Relaxed structures from a DFT study of the aqueous equilibrium [RuF(OH)3(H2O)2] + HF ⇌ [RuF2(OH)2(H2O)2] + H2O

They can include metastable forms and fragments. Learned potentials proposed many of the starting structures.

A dissolved species (2 F, 6 H, 4 O and 1 Ru atoms, triplet), relaxed in B3LYP-D4 in a continuum of water:
13
pbc="F F F"
Ru 0.047 0.342 -0.151
F -0.992 0.279 -1.758
F 0.978 0.172 1.516
O -1.757 -0.131 0.894
O 1.633 0.861 -1.092
O -0.342 2.189 0.147
O 0.42 -1.743 -0.467
H -1.767 -0.982 1.365
H 2.115 0.084 -1.423
H 0.365 2.735 -0.242
H -2.045 0.541 1.536
H -0.012 -2.344 0.164
H 1.358 -2.002 -0.489

A dissolved species (2 F, 6 H, 4 O and 1 Ru atoms, singlet), relaxed in B3LYP-D4 in a continuum of water:
13
pbc="F F F"
Ru 0.033 0.059 -0.459
F -1.852 0.353 -0.819
F 0.032 -1.576 -1.6
O 0.76 0.994 -1.861
O 1.475 -0.641 0.471
O 0.055 1.84 0.701
O -1.06 -0.925 1.231
H 0.862 0.401 -2.634
H 1.704 -1.519 0.105
H -0.298 1.706 1.597
H 0.95 2.201 0.827
H -0.683 -1.786 1.48
H -1.977 -1.107 0.961

A dissolved species (2 F, 4 H, 3 O and 1 Ru atoms, singlet), relaxed in B3LYP-D4 in a continuum of water:
10
pbc="F F F"
Ru 0.242 -0.364 -0.124
F 1.991 -0.961 0.207
F -0.109 -1.96 -1.253
O -1.166 -0.837 0.935
O 0.615 1.342 1.085
O -0.165 0.702 -1.547
H 0.544 2.18 0.594
H -1.561 -1.668 0.594
H -0.007 1.427 1.83
H -0.383 0.14 -2.321

A dissolved species (2 F, 6 H, 4 O and 1 Ru atoms, singlet), relaxed in B3LYP-D4 in a continuum of water:
13
pbc="F F F"
Ru 0.062 -0.022 -0.539
F -1.817 0.381 -0.814
F -0.065 -1.613 -1.73
O 0.779 0.919 -1.94
O 1.5 -0.823 0.316
O 0.262 1.71 0.679
O -1.021 -1.084 1.113
H 0.814 0.345 -2.732
H 1.657 -1.706 -0.073
H -0.579 2.007 1.069
H 0.864 1.582 1.433
H -1.893 -0.676 1.251
H -0.563 -1.022 1.968

A dissolved species (2 F, 4 H, 3 O and 1 Ru atoms, singlet), relaxed in B3LYP-D4 in a continuum of water:
10
pbc="F F F"
Ru 0.151 -0.358 -0.084
F 1.964 -0.794 0.144
F -0.145 -2.008 -1.15
O -1.14 -0.926 1.071
O 0.421 1.393 1.083
O -0.444 0.63 -1.498
H 1.354 1.648 1.196
H -1.477 -1.797 0.771
H -0.017 2.179 0.709
H -0.667 0.032 -2.242

A dissolved species with 12 outer waters (2 F, 30 H, 16 O and 1 Ru atoms, triplet), relaxed in B3LYP-D4 in a continuum of water:
49
pbc="F F F"
Ru 1.769 -0.199 0.331
F 0.517 -0.547 -1.096
F 2.944 -0.004 1.814
O 0.241 -0.592 1.709
O 3.165 0.216 -0.943
O 1.259 1.679 0.391
O 2.288 -2.223 0.283
H 0.063 -1.561 1.791
H 3.697 -0.563 -1.171
H 1.899 2.232 -0.109
H -0.65 -0.144 1.538
H 1.588 -2.792 0.696
H 2.458 -2.591 -0.643
O 0.065 -3.269 1.373
H -0.517 -3.225 0.569
H -0.179 -4.062 1.874
O -1.982 2.712 2.932
H -2.322 2.892 3.822
H -0.989 2.707 3.006
O 3.335 2.883 -1.164
H 3.448 1.905 -1.251
H 3.012 3.177 -2.029
O 0.179 -4.056 -2.884
H 0.072 -5.011 -2.756
H -0.422 -3.637 -2.222
O -3.434 -1.178 -0.602
H -3.143 -0.687 0.194
H -3.218 -0.552 -1.335
O 0.715 2.619 2.867
H 0.936 2.295 1.953
H 1.134 3.49 2.935
O -2.6 0.66 -2.512
H -1.985 0.246 -3.136
H -2.035 1.228 -1.934
O -1.173 2.194 -0.738
H -0.261 2.045 -0.382
H -1.503 3.024 -0.317
O -1.157 -2.664 -0.937
H -2.053 -2.251 -0.838
H -0.555 -1.892 -1.015
O -2.077 0.527 1.246
H -2.209 1.188 1.964
H -1.842 1.09 0.466
O -2.257 4.295 0.684
H -2.212 3.834 1.556
H -1.709 5.088 0.79
O 2.644 -3.139 -2.139
H 1.776 -3.522 -2.433
H 3.281 -3.867 -2.196
